Relaxed point defects in Al10Ge2O19 (Cmc21)

Each is one defect in a periodic cell, named by the atoms that it adds and removes. Nearby atoms may have rearranged, and its site needn't be the most stable one. Unless it was free, the lattice is the bulk crystal's, which may come from another functional.

Ge in place of one O atom (Al40Ge9O75, charge +6), loosely relaxed in r2SCAN:
124
Lattice="5.8657 0 7.7546 -5.8657 0 7.7546 2.9329 -15.2529 0" pbc="T T T"
O -0.064 -0.769 0.836
O 2.994 -12.99 0.978
Al 1.321 -1.766 1.387
Al 1.436 -9.589 1.507
O 2.959 -10.642 1.963
O 0.022 -2.997 2.022
Al 2.93 -12.261 2.655
Al 2.941 -4.545 2.904
Ge 2.941 -7.517 2.986
O 1.45 -8.487 3.09
O -1.417 -1.017 3.053
O 1.398 -1.041 3.076
O 4.418 -12.624 3.527
O 1.499 -12.428 3.576
Ge -0.012 -3.614 3.663
O -1.454 -4.619 3.785
O 1.437 -4.638 3.823
Al 2.821 -1.661 3.839
Al -0.007 -0.703 4.003
Al -0.022 -8.387 4.051
O 0.018 -14.346 4.548
O 2.933 -6.596 4.526
O 2.942 -14.391 4.678
O -0.041 -6.831 4.904
O -0.117 -2.284 4.928
Al 1.422 -13.353 5.181
O 2.733 -2.523 5.245
Al 4.264 -13.276 5.284
O -3.452 -1.598 5.312
Al 1.455 -5.716 5.43
Al 4.401 -5.742 5.448
Al -1.51 -5.641 5.377
O 5.935 -12.421 5.617
O 5.951 -9.294 5.649
O -0.087 -9.206 5.665
O 0.013 -12.286 5.874
O 2.915 -12.24 5.944
O -0.004 -4.671 5.98
O -2.952 -4.615 6.042
O 2.916 -4.965 6.44
Al 5.918 -10.886 6.546
Al -3.039 -2.888 6.456
Al -0.014 -10.737 6.577
Al -0.001 -3.046 6.562
O 1.461 -14.385 6.801
O 4.422 -14.377 6.821
O 7.281 -14.39 6.833
Ge -0.075 -7.756 6.828
Ge 5.93 -7.817 6.813
Al 2.858 -3.194 6.793
O -1.495 -14.358 6.869
O 1.45 -6.875 6.912
O 4.401 -6.919 6.895
O -1.55 -6.747 6.929
O -1.507 -2.595 7.353
Ge 2.936 -11.454 7.531
Ge -2.915 -11.593 7.561
O -1.439 -10.616 7.639
O 4.465 -10.573 7.553
O 7.329 -10.643 7.604
O 1.448 -10.503 7.576
O 4.374 -2.801 7.561
O -4.408 -2.737 7.567
O 1.33 -2.679 7.615
Al -0.018 -14.555 7.673
Al 2.928 -14.4 7.714
Al -2.978 -14.527 7.775
Al 5.85 -14.466 7.89
Al 2.934 -6.72 7.86
Al -2.946 -6.844 7.985
O -0.057 -8.572 8.425
O 5.932 -8.581 8.419
O 2.891 -0.796 8.624
O 2.915 -12.88 8.672
O -2.929 -8.397 8.83
O 2.944 -8.323 8.762
O -2.913 -0.74 8.773
O 5.856 -13.133 8.952
Al -1.531 -1.986 9.002
Al 4.358 -1.845 9.139
O -0.506 -0.227 9.099
O 0.149 -13.489 9.153
Al -1.441 -9.564 9.248
Al 1.441 -9.481 9.186
Al 4.476 -9.51 9.208
Al 1.625 -1.93 9.29
O 2.913 -5.981 9.534
O -2.926 -6 9.599
O 2.926 -10.57 9.66
O 2.967 -3.024 9.753
O -0.097 -2.773 9.848
O 0.049 -10.519 9.978
O 5.859 -10.471 9.993
Ge 1.173 -14.628 10.112
O -2.758 -2.828 10.116
Al 3.035 -12.171 10.337
Al -0.02 -12.179 10.408
Al 5.888 -12.21 10.388
Ge 2.931 -7.473 10.645
Al 2.932 -4.524 10.56
O -1.436 -8.51 10.843
O 1.443 -8.468 10.777
O 4.422 -8.447 10.782
O 1.46 -0.993 10.834
O 1.543 -12.92 11.094
O 4.389 -12.409 11.33
Ge -0.05 -3.586 11.442
O 1.414 -4.561 11.517
O -1.431 -4.673 11.599
Al 3.008 -0.668 11.632
O -2.061 -0.205 11.595
Al 0.03 -8.414 11.816
O 2.912 -6.574 12.216
Al 0.732 -0.882 12.433
O 3.078 -14.497 12.492
O 0.032 -6.868 12.657
O -0.169 -2.358 12.78
Al 4.485 -13.329 12.944
Al 1.67 -13.465 13.076
Al 1.49 -5.668 13.126
O 2.952 -12.283 13.667
O 0.007 -4.736 13.768
Al -0.042 -3.17 14.489
O 1.542 -6.8 14.664

Ge in place of one O atom (Al40Ge9O75, charge -2), loosely relaxed in r2SCAN:
124
Lattice="5.8657 0 7.7546 -5.8657 0 7.7546 2.9329 -15.2529 0" pbc="T T T"
O 0.013 -0.791 0.832
O 2.921 -13.044 1.004
Al 1.464 -9.645 1.505
Ge 1.613 -5.778 1.562
O 2.929 -10.712 1.982
O 0.036 -2.918 2.091
Al 2.924 -12.321 2.672
Al 2.885 -4.273 2.878
Ge 2.734 -7.285 3.02
O -1.475 -0.949 3.034
O 1.466 -0.93 3.081
O 1.517 -8.729 3.187
O 1.47 -12.521 3.564
O 4.377 -12.521 3.569
Ge 0.043 -3.559 3.713
O -1.397 -4.61 3.802
Al -0.015 -0.711 3.938
Al 2.956 -0.86 4.026
Al 0.049 -8.419 4.063
O 1.579 -4.332 4.171
O -0.008 -14.468 4.65
O 5.874 -14.476 4.641
O 2.919 -14.436 4.7
O 2.895 -6.664 4.751
O 0.05 -6.853 4.913
O -0.047 -2.24 4.973
O -2.943 -2.136 5.134
Al 4.443 -13.454 5.207
Al 1.42 -13.427 5.213
O 3.01 -2.106 5.206
Al -1.489 -5.663 5.388
Al 4.384 -5.704 5.41
Al 1.492 -5.63 5.515
O 5.774 -9.3 5.602
O -0.025 -9.254 5.7
O 0.008 -12.265 5.775
O 5.845 -12.295 5.774
O 2.918 -12.26 5.873
O -2.969 -4.789 6.068
O -0.055 -4.694 6.064
O 2.978 -4.851 6.426
Al 5.835 -10.831 6.619
Al -2.937 -3.052 6.566
Al -0.031 -3.023 6.631
Al 2.958 -3.014 6.643
Al -0.009 -10.818 6.652
Ge 5.879 -7.867 6.776
Ge -0.02 -7.784 6.838
O -1.545 -6.884 6.845
O -1.448 -14.265 6.894
O 4.401 -14.295 6.879
O 7.32 -14.312 6.873
O 1.463 -14.246 6.902
O 1.442 -6.784 7.036
O 4.443 -6.843 6.95
Ge 2.903 -11.637 7.498
O -4.39 -2.755 7.51
O 1.438 -2.776 7.496
O 4.471 -2.796 7.516
O -1.485 -2.733 7.507
Ge -2.936 -11.663 7.563
O 7.29 -10.701 7.625
O 1.468 -10.573 7.646
O 4.349 -10.593 7.609
Al -2.932 -14.562 7.738
O -1.444 -10.68 7.666
Al 2.936 -14.52 7.772
Al 5.865 -14.461 7.847
Al -3.023 -7.051 7.824
Al 0.003 -14.338 7.883
Al 2.974 -6.669 7.899
O 5.877 -8.676 8.368
O -0.027 -8.616 8.421
O -2.96 -8.655 8.517
O 2.945 -0.825 8.499
O 0.012 -0.776 8.579
O -2.93 -0.685 8.558
O 2.937 -12.94 8.757
O 2.952 -8.301 8.791
O 5.84 -13.211 8.999
O 0.022 -13.003 8.956
Al -4.335 -1.757 9.142
Al 1.509 -1.82 9.126
Al 4.386 -1.82 9.131
Al -1.508 -1.743 9.134
Al 4.442 -9.601 9.241
Al -1.528 -9.568 9.256
Al 1.41 -9.553 9.269
O 2.986 -5.938 9.549
O 2.949 -2.972 9.714
O 2.91 -10.544 9.795
O -0.005 -2.943 9.798
O -2.894 -2.774 9.826
O 5.836 -10.555 9.955
O -0.035 -10.401 10.117
Al 5.85 -12.287 10.41
Al -0.009 -12.191 10.445
Al 2.924 -12.198 10.431
Ge 2.965 -7.483 10.618
Al 2.972 -4.432 10.578
O 4.464 -8.475 10.802
O -1.602 -8.419 10.767
O 1.417 -8.4 10.784
O 1.486 -0.964 10.787
O -1.434 -0.903 10.81
O 1.484 -12.473 11.332
O 4.362 -12.486 11.329
Ge -0.007 -3.602 11.412
O 1.431 -4.665 11.48
O -1.489 -4.579 11.619
Al -0.118 -8.437 11.708
Al 0.029 -0.723 11.695
Al 2.937 -0.843 11.774
O 2.987 -6.594 12.163
O 2.947 -14.451 12.468
O -0.096 -6.861 12.534
O 0.036 -2.306 12.685
Al 1.431 -13.44 12.971
Al 4.43 -13.42 12.978
Al 1.484 -5.731 13.053
O 2.932 -12.283 13.67
O 0.043 -4.733 13.725
O 1.607 -7.153 14.285
Al 0.041 -3.082 14.363

Ge in place of one O atom (Al40Ge9O75, charge -4), loosely relaxed in r2SCAN:
124
Lattice="5.8657 0 7.7546 -5.8657 0 7.7546 2.9329 -15.2529 0" pbc="T T T"
O 0.013 -0.781 0.83
O 2.916 -13.046 1.001
Al 1.439 -9.642 1.513
Ge 1.634 -5.802 1.58
O 2.918 -10.726 1.949
O 0.001 -2.886 2.117
Al 2.917 -12.318 2.668
Al 2.893 -4.288 2.873
Ge 2.737 -7.318 3.016
O -1.466 -0.864 3.029
O 1.463 -0.895 3.063
O 1.495 -8.743 3.195
O 1.474 -12.51 3.576
O 4.359 -12.501 3.583
Ge -0.025 -3.607 3.713
O -1.463 -4.664 3.768
Al -0.011 -0.713 3.944
Al 2.95 -0.813 4.004
Al 0.009 -8.427 4.076
O 1.54 -4.329 4.109
O -0.007 -14.44 4.642
O 5.861 -14.436 4.624
O 2.923 -14.436 4.714
O 2.9 -6.696 4.724
O 0.047 -6.857 4.938
O -0.071 -2.248 4.96
Al 1.419 -13.418 5.226
Al 4.429 -13.43 5.22
O -2.955 -2.014 5.207
O 2.996 -1.994 5.231
Al -1.51 -5.667 5.436
Al 4.379 -5.7 5.375
Al 1.534 -5.612 5.495
O 5.731 -9.282 5.644
O 0.004 -9.238 5.732
O -0.004 -12.262 5.78
O 5.846 -12.285 5.78
O 2.914 -12.28 5.926
O -0.05 -4.671 6.019
O -2.965 -4.723 6.1
O 3.018 -4.71 6.131
Al -0.006 -10.803 6.646
Al 5.822 -10.819 6.623
Al -2.938 -3.006 6.586
Al -0.011 -3.022 6.631
Al 2.968 -2.999 6.61
Ge 5.819 -7.858 6.832
O -1.454 -14.283 6.886
O 1.449 -14.278 6.891
O 4.403 -14.301 6.875
O 7.311 -14.307 6.871
Ge 0.037 -7.746 6.864
O 4.393 -6.839 6.908
O -1.464 -6.805 6.987
O 1.499 -6.748 7.021
O -4.411 -2.764 7.526
O -1.464 -2.755 7.524
O 1.458 -2.774 7.501
O 4.466 -2.759 7.511
Ge -2.946 -11.643 7.575
Ge 2.905 -11.639 7.566
O -1.452 -10.676 7.641
O 4.381 -10.657 7.637
O 7.284 -10.683 7.61
Al -2.94 -14.556 7.734
O 1.435 -10.643 7.661
Al 2.93 -14.544 7.751
Al 5.86 -14.452 7.846
Al -3.005 -7.059 7.837
Al -0.005 -14.392 7.872
Al 2.986 -6.81 8.034
O 5.849 -8.674 8.415
O 0.002 -8.611 8.438
O -2.954 -8.669 8.518
O 2.942 -0.803 8.489
O -2.932 -0.739 8.528
O 2.938 -8.509 8.606
O 0.01 -0.798 8.556
O 2.926 -13.017 8.768
O 3.115 -5.337 8.863
O 5.85 -13.228 9.02
O -0.003 -13.122 9.005
Al -1.498 -1.766 9.144
Al 1.523 -1.808 9.145
Al 4.371 -1.796 9.146
Al -1.501 -9.577 9.248
Al -4.35 -1.771 9.151
Al 1.446 -9.556 9.292
Al 4.392 -9.589 9.284
O 2.909 -10.659 9.738
O 0.03 -2.916 9.838
O -2.897 -2.774 9.844
O 5.839 -10.584 9.937
O 2.947 -2.826 9.85
O -0.059 -10.487 10.02
Al 2.998 -4.481 10.324
Al 2.917 -12.266 10.431
Al 5.848 -12.287 10.421
Al -0.019 -12.222 10.438
O -1.584 -8.461 10.781
Ge 2.922 -7.369 10.8
O -1.442 -0.866 10.789
O 1.469 -0.874 10.777
O 1.445 -8.623 10.918
O 4.406 -8.611 10.897
O 1.475 -12.483 11.339
O 4.357 -12.504 11.336
O 1.524 -4.723 11.434
Ge 0.072 -3.671 11.422
O -1.44 -4.615 11.531
Al -0.095 -8.428 11.74
Al 0.016 -0.734 11.697
Al 2.932 -0.813 11.752
O 2.93 -14.458 12.477
O -0.066 -6.84 12.511
O 3.023 -6.754 12.522
O 0.044 -2.319 12.664
Al 1.424 -13.427 12.976
Al 4.426 -13.422 12.982
Al 1.531 -5.746 13.084
O 2.924 -12.293 13.686
O 0.064 -4.704 13.658
O 1.523 -7.106 14.397
Al 0.029 -3.081 14.357

Ge in place of one O atom (Al40Ge9O75, charge +5, atomic moments summing to 0.8 μB), loosely relaxed in r2SCAN:
124
Lattice="5.8657 0 7.7546 -5.8657 0 7.7546 2.9329 -15.2529 0" pbc="T T T"
O -0.041 -0.808 0.797
O 3.021 -13 1.007
Al 1.372 -1.796 1.379
Al 1.437 -9.588 1.502
O 2.954 -10.635 1.964
O 0.019 -2.991 2.022
Al 2.931 -12.25 2.674
Al 2.941 -4.478 2.893
Ge 2.94 -7.498 2.984
O -1.421 -0.981 3.017
O 1.396 -0.998 3.04
O 1.451 -8.479 3.079
O 4.411 -12.561 3.565
O 1.506 -12.409 3.606
Ge -0.025 -3.631 3.649
O -1.484 -4.636 3.739
O 1.434 -4.655 3.803
Al 2.815 -1.513 3.877
Al -0.029 -8.411 4.036
Al -0.013 -0.694 3.97
O 2.922 -6.631 4.546
O 0.019 -14.356 4.552
O 2.938 -14.392 4.687
O -0.055 -6.855 4.883
O -0.116 -2.28 4.9
Al 1.421 -13.361 5.212
Al -1.374 -13.335 5.225
O 2.752 -2.503 5.198
Al 4.275 -13.271 5.285
Al -1.531 -5.649 5.342
O -3.44 -1.632 5.28
Al 1.444 -5.724 5.404
Al 4.383 -5.746 5.442
O 5.933 -12.407 5.652
O 5.945 -9.299 5.653
O -0.086 -9.224 5.661
O 0.014 -12.282 5.876
O -0.015 -4.676 5.915
O 2.918 -12.242 5.954
O -2.974 -4.64 6.005
O 2.906 -4.97 6.405
Al -3.055 -2.922 6.442
Al -0.011 -3.055 6.537
Al 5.914 -10.886 6.567
Al -0.007 -10.745 6.597
O 4.468 -14.329 6.792
Ge -0.086 -7.759 6.814
Ge 5.923 -7.813 6.812
Al 2.844 -3.194 6.753
O -1.441 -14.355 6.898
O 7.314 -14.37 6.878
O 1.461 -14.331 6.85
O 1.436 -6.873 6.9
O 4.393 -6.914 6.905
O -1.553 -6.74 6.924
O -1.535 -2.736 7.332
Ge -2.915 -11.606 7.576
Ge 2.939 -11.514 7.567
O -1.45 -10.605 7.635
O 4.453 -10.583 7.568
O 7.334 -10.638 7.616
O 1.463 -10.524 7.585
O -4.417 -2.792 7.556
O 4.345 -2.822 7.56
O 1.335 -2.745 7.574
Al 2.975 -14.506 7.678
Al -2.939 -14.536 7.792
Al 0.021 -14.546 7.781
Al 5.867 -14.423 7.896
Al 2.914 -6.719 7.856
Al -2.948 -6.827 7.985
O -0.056 -8.575 8.414
O 5.924 -8.584 8.417
O 2.878 -0.756 8.603
O 2.949 -12.96 8.709
O -2.877 -0.819 8.681
O -0.116 -0.705 8.659
O -2.932 -8.385 8.816
O 2.929 -8.32 8.757
Al -1.474 -1.979 8.925
O 5.879 -13.1 8.976
Al 4.316 -1.831 9.12
Al -1.443 -9.565 9.238
Al 1.438 -9.493 9.178
Al 4.468 -9.516 9.199
Al 1.473 -1.793 9.212
O 0.188 -13.513 9.271
O 2.886 -5.964 9.527
O 2.934 -10.585 9.645
O -2.919 -5.976 9.6
O 2.884 -2.939 9.753
O -0.125 -2.839 9.868
O 0.036 -10.518 9.958
O 5.858 -10.457 10.011
O -2.763 -2.773 10.121
Ge 1.376 -14.538 10.335
Al 3.057 -12.165 10.361
Al 5.899 -12.199 10.422
Al -0.009 -12.166 10.451
Al 2.888 -4.457 10.518
Ge 2.919 -7.46 10.642
O -1.44 -8.504 10.836
O 1.436 -8.475 10.771
O 4.411 -8.444 10.767
O 1.428 -0.959 10.852
O 1.568 -12.744 11.211
O 4.404 -12.4 11.361
O 1.395 -4.601 11.513
Ge -0.061 -3.6 11.455
O -1.459 -4.682 11.617
Al 2.997 -0.666 11.582
O 0.605 -15.127 11.84
Al 0.025 -8.425 11.815
O 2.9 -6.62 12.235
O 3.069 -14.519 12.509
Al 0.775 -0.899 12.481
O 0.021 -6.883 12.656
O -0.172 -2.355 12.789
Al 1.628 -13.488 13.09
Al 1.477 -5.671 13.114
O 2.957 -12.312 13.699
O -0.014 -4.74 13.761
Al -0.061 -3.175 14.498
O 1.529 -6.791 14.673

Ge in place of one O atom (Al40Ge9O75, charge -1, atomic moments summing to 0.4 μB), loosely relaxed in r2SCAN:
124
Lattice="5.8657 0 7.7546 -5.8657 0 7.7546 2.9329 -15.2529 0" pbc="T T T"
O -0.007 -0.786 0.811
O 2.923 -13.026 1.003
Al 1.475 -9.623 1.526
O 2.926 -10.689 2.049
O -0.008 -2.956 2.021
Al 2.929 -12.317 2.678
O -1.493 -0.985 3.012
O 1.409 -0.897 3.043
O 1.51 -8.549 3.103
Ge 2.874 -7.262 3.056
Al 2.902 -3.746 3.444
O 4.386 -12.591 3.558
O 1.476 -12.545 3.566
Ge -0.077 -3.557 3.655
O -1.464 -4.65 3.776
Al 2.94 -0.853 3.896
Al -0.054 -0.705 3.929
Al 0.059 -8.436 4.057
O 1.39 -4.454 4.099
O 5.867 -14.568 4.7
O -0.009 -14.488 4.651
O 2.908 -14.457 4.725
O 2.9 -6.685 4.786
O 2.955 -2.412 4.832
O 0.051 -6.864 4.892
O -0.069 -2.26 4.935
O -2.952 -2.171 5.095
Al 4.435 -13.476 5.215
Al 1.416 -13.434 5.214
Al -1.505 -5.695 5.393
Al 1.445 -5.673 5.511
Al 4.381 -5.709 5.456
O 5.788 -9.327 5.647
O 0.022 -9.284 5.691
O 0.005 -12.276 5.771
O 5.847 -12.319 5.761
O 2.929 -12.258 5.875
O -2.965 -4.796 6.082
O -0.095 -4.725 6.107
O 2.936 -4.818 6.346
Al -2.944 -3.054 6.545
Al 2.933 -3.032 6.514
Al 5.84 -10.873 6.646
Al -0.059 -3.04 6.605
Al -0.002 -10.844 6.673
Ge 5.84 -7.873 6.795
Ge -0.01 -7.836 6.845
O -1.548 -6.976 6.784
O -1.459 -14.253 6.888
O 4.401 -14.284 6.893
O 7.314 -14.299 6.886
O 1.46 -14.242 6.895
O 1.433 -6.807 7.039
O 4.411 -6.829 7.001
O 1.449 -2.661 7.362
O 4.419 -2.671 7.365
Ge -2.942 -11.667 7.541
Ge 2.915 -11.648 7.506
O -4.393 -2.735 7.493
O -1.501 -2.713 7.493
Al -2.935 -14.545 7.739
O -1.454 -10.684 7.673
O 7.289 -10.703 7.657
O 1.475 -10.594 7.664
O 4.368 -10.614 7.65
Al 2.928 -14.515 7.764
Al -2.98 -7.101 7.803
Al 5.861 -14.403 7.869
Al -0.003 -14.31 7.863
Al 2.937 -6.776 7.945
O -0.024 -8.643 8.435
O 5.866 -8.648 8.406
O -2.957 -8.663 8.54
O 2.934 -0.772 8.512
O -2.941 -0.653 8.541
O 0.008 -0.771 8.564
O 2.932 -12.956 8.762
O 2.934 -8.36 8.818
O 0.018 -12.971 8.925
O 5.842 -13.111 8.972
Al 1.507 -1.8 9.078
Al 4.358 -1.803 9.076
Al -4.354 -1.724 9.1
Al -1.512 -1.713 9.097
Al -1.522 -9.595 9.284
Al 1.416 -9.589 9.293
Al 4.439 -9.61 9.278
Ge -3.337 -5.405 9.343
O 2.949 -5.987 9.565
O 2.932 -3 9.623
O 2.916 -10.573 9.832
O 0.004 -2.953 9.755
O -2.916 -2.667 9.861
O 5.86 -10.499 10.046
O -0.028 -10.428 10.138
Al 5.858 -12.256 10.43
Al -0.009 -12.211 10.438
Al 2.921 -12.232 10.439
Al 2.928 -4.443 10.529
Ge 2.94 -7.505 10.672
O -1.568 -8.475 10.814
O 4.453 -8.463 10.821
O 1.41 -8.434 10.813
O 1.49 -0.982 10.761
O -1.407 -0.868 10.78
O 1.473 -12.546 11.322
O 4.367 -12.509 11.327
Ge 0.031 -3.597 11.375
O 1.433 -4.682 11.491
O -1.438 -4.556 11.693
Al 0.05 -0.713 11.677
Al -0.099 -8.481 11.757
Al 2.928 -0.855 11.761
O 2.943 -6.634 12.22
O 2.95 -14.465 12.481
O -0.104 -6.9 12.602
O 0.03 -2.299 12.655
Al 1.43 -13.465 12.974
Al 4.432 -13.427 12.973
Al 1.474 -5.727 13.103
O 2.921 -12.278 13.651
O 0.044 -4.741 13.786
Al 0.044 -3.066 14.335
O 1.541 -7.074 14.417

Ge in place of one Al atom (Al39Ge9O76, charge -1), loosely relaxed in r2SCAN:
124
Lattice="5.8657 0 7.7546 -5.8657 0 7.7546 2.9329 -15.2529 0" pbc="T T T"
O 0.011 -0.81 0.822
O 2.932 -13.024 1.021
Al 1.481 -9.557 1.537
O 2.935 -10.668 1.961
O 0.044 -2.936 2.077
Al 2.935 -12.273 2.684
O -1.491 -0.948 3.007
O 1.459 -0.861 3.014
O 1.49 -8.615 3.167
Ge 2.929 -7.346 3.151
O 1.492 -12.491 3.594
O 4.38 -12.505 3.595
O -1.412 -4.698 3.705
O 1.526 -4.722 3.736
Ge 0.068 -3.682 3.669
Al -0.043 -0.724 3.912
Ge 2.934 -0.824 3.989
Al 0.043 -8.446 4.095
O -0.002 -14.443 4.632
O 2.928 -14.458 4.702
O 5.869 -14.448 4.651
O 0.036 -6.873 4.92
O 0.041 -2.286 4.873
O 2.931 -6.832 4.951
Al 1.422 -13.427 5.23
Al 4.404 -13.405 5.249
O -2.928 -2.062 5.159
O 2.931 -2.062 5.183
Al -1.498 -5.683 5.347
Al 1.525 -5.681 5.421
Al 4.338 -5.682 5.42
O 5.865 -9.252 5.734
O -0.001 -9.24 5.739
O 0.008 -12.27 5.812
O 5.86 -12.288 5.81
O 0.004 -4.639 5.839
O 2.936 -12.281 5.915
O -2.934 -4.729 5.969
O 2.931 -4.72 6.197
Al -2.932 -3.044 6.547
Al -0.018 -3.023 6.553
Al 2.932 -2.987 6.638
Al -0.003 -10.81 6.668
Al 5.869 -10.82 6.667
O -1.451 -14.305 6.889
O 1.461 -14.288 6.893
O 4.405 -14.307 6.889
O 7.317 -14.322 6.885
Ge -0.021 -7.754 6.873
Ge 5.884 -7.761 6.867
O -1.525 -6.828 6.864
O 1.414 -6.698 7.077
O 4.449 -6.702 7.073
Ge 2.93 -11.634 7.542
O -4.41 -2.789 7.468
O -1.455 -2.786 7.469
O 1.412 -2.768 7.476
O 4.451 -2.774 7.476
Ge -2.93 -11.624 7.601
O 1.485 -10.584 7.643
O 4.381 -10.591 7.641
O -1.458 -10.612 7.657
O 7.325 -10.617 7.654
Al -2.929 -14.552 7.76
Al 2.93 -14.538 7.777
Al 0.002 -14.425 7.87
Al 5.864 -14.449 7.875
Al -2.936 -6.814 7.971
Al 2.933 -6.806 7.96
O -0.01 -8.585 8.457
O 5.873 -8.589 8.453
O -2.93 -0.79 8.519
O 2.932 -0.835 8.481
O -2.936 -8.453 8.647
O -0.011 -0.797 8.586
O 2.936 -12.97 8.772
O 2.933 -8.382 8.81
O -2.937 -5.337 8.793
O 0.015 -13.168 9.022
O 5.854 -13.198 9.028
Al -4.352 -1.836 9.09
Al -1.512 -1.834 9.094
Al 1.491 -1.828 9.12
Al 4.374 -1.831 9.117
Al 1.415 -9.602 9.275
Al 4.453 -9.609 9.275
Al -1.487 -9.549 9.291
O 2.934 -6.016 9.589
O 2.931 -2.995 9.676
O 2.93 -10.593 9.788
O -0.042 -2.936 9.831
O -2.932 -2.834 9.86
O -0.003 -10.504 10.01
O 5.868 -10.522 9.995
Al -2.933 -4.522 10.289
Al 5.868 -12.264 10.44
Al -0.001 -12.245 10.439
Al 2.933 -12.232 10.45
Al 2.932 -4.456 10.542
Ge 2.934 -7.521 10.699
O 1.42 -8.479 10.835
O 4.445 -8.485 10.837
O 1.492 -0.951 10.766
O -1.455 -0.863 10.772
O -1.496 -8.609 10.92
O 1.488 -12.484 11.358
O 4.374 -12.47 11.357
Ge -0.069 -3.68 11.424
O -1.526 -4.723 11.489
O 1.411 -4.698 11.46
Al 0.046 -0.717 11.672
Al -0.045 -8.45 11.846
Al 2.934 -0.813 11.761
O 2.934 -6.68 12.262
O 2.94 -14.448 12.458
O -0.039 -2.285 12.629
O -0.038 -6.877 12.676
Al 1.469 -13.395 13.016
Al 4.441 -13.418 12.996
Al 1.496 -5.685 13.101
O -0.006 -4.641 13.591
O 2.931 -12.287 13.714
Al 0.017 -3.025 14.308
O 1.521 -6.831 14.616
